Relaxed surfaces of BaSc29Y2S32 (P4/mmm)

Miller indices refer to the conventional cell with roughly a = 7.5 Å, c = 21.1 Å. A slab's termination, or an adsorbate's site, needn't be the most stable one. Unless it was free, the lattice is the bulk crystal's, which may come from another functional.

A (110) slab (2 Ba, 64 S, 58 Sc and 4 Y atoms), relaxed in r2SCAN with the first 64 atoms held:
128
Lattice="10.5574 0 0 0 21.0694 0 0 0 23.8987" pbc="T T F"
S 0 0 10.359
Y 2.639 0 10.539
Y 7.918 0 10.539
Sc 0 2.739 10.469
S 2.639 2.738 10.539
S 7.918 2.738 10.539
S 0 5.337 10.534
Sc 2.639 5.332 10.539
S 5.279 5.337 10.545
Sc 7.918 5.332 10.539
S 2.639 7.934 10.539
Sc 5.279 7.937 10.512
S 7.918 7.934 10.539
S 0 10.535 10.531
Sc 2.639 10.535 10.539
S 5.279 10.535 10.547
Sc 7.918 10.535 10.539
S 2.639 13.135 10.539
Sc 5.279 13.132 10.512
S 7.918 13.135 10.539
S 0 15.732 10.534
Sc 2.639 15.737 10.539
S 5.279 15.732 10.545
Sc 7.918 15.737 10.539
Sc 0 18.33 10.469
S 2.639 18.332 10.539
S 7.918 18.332 10.539
Sc 5.279 2.739 10.61
Sc 0 7.937 10.566
Sc 0 13.132 10.566
Sc 5.279 18.33 10.61
S 5.279 0 10.72
Ba 0 0 13.179
S 2.82 0 13.179
Sc 5.279 0 13.179
S 7.737 0 13.179
Sc 2.71 2.739 13.179
S 5.279 2.677 13.179
Sc 7.848 2.739 13.179
S 0 2.905 13.179
S 2.645 5.337 13.179
Sc 5.279 5.293 13.179
S 7.913 5.337 13.179
Sc 0 5.433 13.179
Sc 2.612 7.937 13.179
S 5.279 7.924 13.179
Sc 7.945 7.937 13.179
S 0 7.972 13.179
Sc 0 10.535 13.179
S 2.647 10.535 13.179
Sc 5.279 10.535 13.179
S 7.91 10.535 13.179
S 0 13.097 13.179
Sc 2.612 13.132 13.179
S 5.279 13.146 13.179
Sc 7.945 13.132 13.179
Sc 0 15.636 13.179
S 2.645 15.732 13.179
S 7.913 15.732 13.179
Sc 5.279 15.777 13.179
S 0 18.164 13.179
Sc 2.71 18.33 13.179
Sc 7.848 18.33 13.179
S 5.279 18.393 13.179
Ba 5.279 0 6.694
S 2.519 0 7.683
S 8.038 0 7.683
S 0 2.68 7.749
S 0 18.39 7.749
S 5.279 2.8 7.84
S 2.638 5.329 7.803
S 7.919 5.329 7.803
S 0 7.922 7.815
S 5.279 7.953 7.78
S 2.634 10.535 7.802
S 7.923 10.535 7.802
S 0 13.147 7.815
S 5.279 13.117 7.78
S 2.638 15.741 7.803
S 7.919 15.741 7.803
S 5.279 18.27 7.84
Sc 0 0 7.955
Sc 2.579 2.731 8.094
Sc 7.979 2.731 8.094
Sc 0 5.29 8.09
Sc 5.279 5.388 8.104
Sc 2.653 7.933 8.095
Sc 7.904 7.933 8.095
Sc 0 10.535 8.091
Sc 5.279 10.535 8.099
Sc 2.653 13.136 8.095
Sc 7.904 13.136 8.095
Sc 5.279 15.681 8.104
Sc 0 15.78 8.09
Sc 2.579 18.339 8.094
Sc 7.979 18.339 8.094
Sc 5.279 2.7 15.624
Sc 2.631 5.337 15.623
Sc 7.926 5.337 15.623
Sc 0 7.933 15.621
Sc 5.279 7.947 15.623
Sc 2.66 10.535 15.624
Sc 7.898 10.535 15.624
Sc 0 13.137 15.621
Sc 5.279 13.123 15.623
Sc 2.631 15.732 15.623
Sc 7.926 15.732 15.623
Sc 5.279 18.369 15.624
Sc 0 2.747 15.656
Sc 0 18.322 15.656
Y 2.636 0 15.788
Y 7.922 0 15.788
S 2.64 2.75 15.916
S 7.917 2.75 15.916
S 0 5.338 15.92
S 5.279 5.327 15.907
S 2.642 7.935 15.916
S 7.915 7.935 15.916
S 0 10.535 15.919
S 5.279 10.535 15.915
S 2.642 13.134 15.916
S 7.915 13.134 15.916
S 0 15.732 15.92
S 5.279 15.743 15.907
S 2.64 18.319 15.916
S 7.917 18.319 15.916
S 5.279 0 16.045
S 0 0 16.363
